Relaxed surfaces of Cu2Te2Se (P-1)

Miller indices refer to the conventional cell with roughly a = 4.2 Å, b = 7.9 Å, c = 8.3 Å, alpha = 100.5°, beta = 103.0°, gamma = 104.3°. A slab's termination, or an adsorbate's site, needn't be the most stable one. Unless it was free, the lattice is the bulk crystal's, which may come from another functional.

A (1-11) slab (16 Cu, 8 Se and 16 Te atoms), relaxed in r2SCAN with the first 20 atoms held:
40
Lattice="7.9489 0 0 -3.7089 9.2638 0 0 0 26.199" pbc="T T F"
Te 3.503 4.464 10.441
Se 2.346 8.517 10.751
Cu 1.13 1.332 11.015
Te 6.22 3.633 11.019
Cu 0.358 5.127 11.262
Cu 3.691 6.708 11.626
Cu 6.628 1.239 11.874
Te -2.171 8.201 11.87
Se 1.703 3.318 12.137
Te 0.546 7.37 12.448
Te 4.675 2.233 13.751
Se 3.519 6.285 14.062
Te -0.556 1.402 14.329
Cu -1.406 8.364 14.325
Cu 1.531 2.896 14.573
Cu 4.864 4.476 14.937
Te -0.999 5.97 15.18
Cu 4.091 8.271 15.184
Se 2.876 1.086 15.448
Te 1.719 5.139 15.758
Te 2.499 6.687 7.122
Se 4.79 1.37 7.407
Te 5.077 5.784 7.734
Cu 2.516 8.931 8.3
Te 0.399 1.139 8.437
Cu 5.248 3.349 8.588
Se 0.61 5.692 8.839
Cu -1.148 7.278 8.768
Cu -0.111 3.509 8.944
Te 3.093 0.428 9.153
Te 2.129 9.175 17.046
Cu 5.333 6.094 17.255
Cu 6.37 2.325 17.431
Se 4.612 3.911 17.36
Cu -0.027 6.254 17.61
Te -3.126 8.464 17.762
Cu 2.705 0.672 17.899
Te 0.145 3.819 18.465
Se 0.431 8.233 18.792
Te 2.723 2.916 19.077

A (011) slab (12 Cu, 6 Se and 12 Te atoms), relaxed in r2SCAN with the first 10 atoms held:
30
Lattice="4.1609 0 0 -0.0689 12.3939 0 0 0 27.4666" pbc="T T F"
Cu 1.471 9.827 11.857
Se 3.586 8.572 12.154
Se 1.283 2.974 13.015
Cu 3.398 1.718 13.312
Cu 3.576 7.633 14.311
Te 1.452 10.686 14.287
Te 3.986 4.78 14.445
Te 3.192 0.356 15.451
Te 1.497 6.844 15.609
Cu 3.534 9.898 15.586
Se 1.705 2.6 7.746
Se 2.994 9.024 8.27
Cu 3.789 2.324 8.912
Cu 0.89 8.414 9.205
Te 2.98 4.767 9.384
Te 1.762 10.912 9.565
Cu 1.656 1.393 9.79
Cu 0.93 3.779 10.755
Te 0.719 6.532 10.897
Te 3.693 0.54 11.031
Se 1.692 2.28 16.581
Cu 3.779 3.701 16.807
Se 3.211 9.086 17.753
Cu 1.21 7.759 18.002
Cu 0.555 0.855 18.108
Cu 2.609 2.473 18.812
Te 1.513 10.954 18.957
Te 0.512 4.004 19.256
Te 0.795 6.562 20.141
Te 3.302 0.424 20.165
